Relaxed surfaces of Th3UC4 (Cmmm)

Miller indices refer to the conventional cell with roughly a = 7.4 Å, b = 10.5 Å, c = 3.7 Å. A slab's termination, or an adsorbate's site, needn't be the most stable one. Unless it was free, the lattice is the bulk crystal's, which may come from another functional.

A (010) slab (16 C, 12 Th and 4 U atoms), relaxed in r2SCAN with the first 16 atoms held:
32
Lattice="7.4501 0 0 0 7.4479 0 0 0 23.6554" pbc="T T F"
Th 0 0 10.581
Th 3.725 0 10.581
C 1.863 2.018 10.581
C 5.588 2.018 10.581
U 0 3.724 10.581
U 3.725 3.724 10.581
C 1.863 5.43 10.581
C 5.588 5.43 10.581
C 0 3.724 13.075
C 3.725 3.724 13.075
Th 1.863 1.862 13.213
Th 5.588 1.862 13.213
Th 1.863 5.586 13.213
Th 5.588 5.586 13.213
C 0 0 13.351
C 3.725 0 13.351
Th 1.863 1.874 8.023
Th 5.588 1.874 8.023
Th 1.863 5.574 8.023
Th 5.588 5.574 8.023
C 0 0 8.15
C 3.725 0 8.15
C 0 3.724 8.282
C 3.725 3.724 8.282
C 1.863 1.734 15.718
C 5.588 1.734 15.718
C 1.863 5.714 15.718
C 5.588 5.714 15.718
U 0 0 15.757
U 3.725 0 15.757
Th 0 3.724 15.823
Th 3.725 3.724 15.823

A (201) slab (16 C, 12 Th and 4 U atoms), relaxed in r2SCAN with the first 16 atoms held:
32
Lattice="7.4473 0 0 -0.0034 7.4473 0 0 0 23.7419" pbc="T T F"
C 5.664 1.783 10.444
C 1.764 1.763 10.554
Th -0.001 3.723 10.554
Th 3.723 3.723 10.554
C 5.682 5.682 10.554
U -0.002 7.446 10.554
Th 3.721 7.446 10.554
C 1.782 5.662 10.665
C 0.076 7.368 13.077
Th 1.863 1.86 13.188
Th 5.586 1.86 13.188
C 0.098 3.82 13.188
U 1.861 5.584 13.188
Th 5.585 5.584 13.188
C 3.624 7.348 13.188
C 3.645 3.8 13.298
Th 1.847 1.852 7.935
Th 1.858 5.587 7.949
Th 5.593 5.599 7.935
C 3.736 0.03 8.071
U 5.588 1.859 8.054
C 3.71 3.736 8.142
C 7.416 3.711 8.071
C 7.424 0.023 8.249
C 1.886 5.558 15.493
C 5.602 1.844 15.599
C 1.894 1.872 15.671
U 3.721 3.725 15.688
C 5.573 5.553 15.671
Th 0.014 3.73 15.806
Th 0.001 7.443 15.793
Th 3.714 7.431 15.806

A (201) slab (16 C, 12 Th and 4 U atoms), relaxed in RPBE with the first 16 atoms held:
32
Lattice="7.4418 0 0 -0.0128 7.4418 0 0 0 23.8226" pbc="T T F"
C 0.091 7.338 10.443
Th 1.854 1.863 10.595
Th 5.575 1.863 10.595
C 0.131 3.865 10.595
U 1.848 5.584 10.595
Th 5.569 5.584 10.595
C 3.564 7.304 10.595
C 3.604 3.831 10.746
C 1.954 5.478 13.077
Th 3.717 0.004 13.228
Th 7.438 0.004 13.228
C 1.994 2.005 13.228
U 3.711 3.725 13.228
Th 7.432 3.725 13.228
C 5.427 5.444 13.228
C 5.467 1.971 13.379
C 1.625 1.678 8.042
Th 0.006 3.73 8.006
C 5.753 5.813 8.042
Th 3.699 7.43 8.006
U 7.412 0.03 8.064
C 5.765 1.674 8.108
Th 3.701 3.734 8.126
C 1.883 5.55 8.289
C 3.676 3.759 15.534
C 7.249 0.193 15.715
Th 1.857 5.575 15.696
C 3.946 0.189 15.78
U 5.601 1.837 15.759
Th 1.86 1.879 15.817
C 7.247 3.495 15.78
Th 5.553 5.579 15.817

A (201) slab with N added as an adsorbate (16 C, 1 N, 12 Th and 4 U atoms), relaxed in RPBE with the first 16 atoms held:
33
Lattice="7.4418 0 0 -0.0128 7.4418 0 0 0 23.8226" pbc="T T F"
U 7.412 0.03 6.814
C 1.625 1.678 6.792
Th 0.006 3.73 6.756
C 5.753 5.813 6.792
Th 3.699 7.43 6.756
C 5.765 1.674 6.858
Th 3.701 3.734 6.876
C 1.883 5.55 7.039
C 0.091 7.338 9.193
Th 1.854 1.863 9.345
Th 5.575 1.863 9.345
C 0.131 3.865 9.345
U 1.848 5.584 9.345
Th 5.569 5.584 9.345
C 3.564 7.304 9.345
C 3.604 3.831 9.496
Th 0.001 -0.001 12.025
Th 3.734 0.013 12.005
Th 7.422 3.708 12.005
U 3.706 3.729 12.062
C 1.969 1.97 12.166
C 1.912 5.52 12.205
C 5.463 5.469 12.166
C 5.489 1.949 12.258
C 3.759 3.677 14.288
C 0.034 7.395 14.502
C 3.942 0.212 14.567
U 5.542 1.896 14.604
C 7.223 3.5 14.567
Th 1.831 5.602 14.624
Th 1.876 1.858 14.68
Th 5.574 5.563 14.68
N 4.014 3.422 15.591

A (201) slab with N added as an adsorbate (16 C, 1 N, 12 Th and 4 U atoms), relaxed in RPBE with the first 16 atoms held:
33
Lattice="7.4418 0 0 -0.0128 7.4418 0 0 0 23.8226" pbc="T T F"
U 7.412 0.03 6.814
C 1.625 1.678 6.792
Th 0.006 3.73 6.756
C 5.753 5.813 6.792
Th 3.699 7.43 6.756
C 5.765 1.674 6.858
Th 3.701 3.734 6.876
C 1.883 5.55 7.039
C 0.091 7.338 9.193
Th 1.854 1.863 9.345
Th 5.575 1.863 9.345
C 0.131 3.865 9.345
U 1.848 5.584 9.345
Th 5.569 5.584 9.345
C 3.564 7.304 9.345
C 3.604 3.831 9.496
Th 7.43 3.71 11.989
Th 3.7 7.418 12.034
Th 7.42 7.44 11.994
U 3.711 3.7 12.058
C 5.518 1.945 12.249
C 1.973 1.992 12.153
C 5.443 5.42 12.174
C 1.918 5.478 12.213
C 3.757 3.676 14.329
C 3.766 0.041 14.481
C 7.294 0.152 14.467
U 5.587 1.827 14.562
C 7.325 3.614 14.551
Th 1.809 5.542 14.6
Th 1.859 1.888 14.674
Th 5.583 5.543 14.654
N 4.06 0.572 15.684

A (201) slab with N added as an adsorbate (16 C, 1 N, 12 Th and 4 U atoms), relaxed in RPBE with the first 16 atoms held:
33
Lattice="7.4418 0 0 -0.0128 7.4418 0 0 0 23.8226" pbc="T T F"
U 7.412 0.03 6.814
C 1.625 1.678 6.792
Th 0.006 3.73 6.756
C 5.753 5.813 6.792
Th 3.699 7.43 6.756
C 5.765 1.674 6.858
Th 3.701 3.734 6.876
C 1.883 5.55 7.039
C 0.091 7.338 9.193
Th 1.854 1.863 9.345
Th 5.575 1.863 9.345
C 0.131 3.865 9.345
U 1.848 5.584 9.345
Th 5.569 5.584 9.345
C 3.564 7.304 9.345
C 3.604 3.831 9.496
Th 3.735 0.007 12.008
Th 7.429 3.707 12.007
Th -0.002 7.431 12.02
C 1.986 1.974 12.15
U 3.708 3.728 12.061
C 1.917 5.515 12.152
C 5.458 5.452 12.151
C 5.508 1.931 12.274
C 3.722 3.714 14.287
C 7.337 0.104 14.496
C 3.962 0.223 14.567
U 5.597 1.842 14.578
C 7.218 3.485 14.567
Th 1.869 5.558 14.628
Th 1.867 1.893 14.681
Th 5.538 5.572 14.681
N 3.564 3.87 15.617

A (201) slab (16 C, 12 Th and 4 U atoms), relaxed in RPBE with the first 16 atoms held:
32
Lattice="7.4418 0 0 -0.0128 7.4418 0 0 0 23.8226" pbc="T T F"
U 7.412 0.03 6.814
C 1.625 1.678 6.792
Th 0.006 3.73 6.756
C 5.753 5.813 6.792
Th 3.699 7.43 6.756
C 5.765 1.674 6.858
Th 3.701 3.734 6.876
C 1.883 5.55 7.039
C 0.091 7.338 9.193
Th 1.854 1.863 9.345
Th 5.575 1.863 9.345
C 0.131 3.865 9.345
U 1.848 5.584 9.345
Th 5.569 5.584 9.345
C 3.564 7.304 9.345
C 3.604 3.831 9.496
Th 3.734 0.004 11.99
Th 7.431 3.707 11.99
Th -0.003 7.432 11.991
U 3.71 3.725 12.054
C 1.986 1.978 12.171
C 1.942 5.49 12.217
C 5.454 5.452 12.171
C 5.501 1.938 12.266
C 3.723 3.712 14.329
C 7.307 0.134 14.47
C 3.954 0.196 14.562
U 5.612 1.827 14.559
Th 1.872 1.864 14.634
C 7.24 3.488 14.562
Th 1.865 5.567 14.588
Th 5.568 5.566 14.634
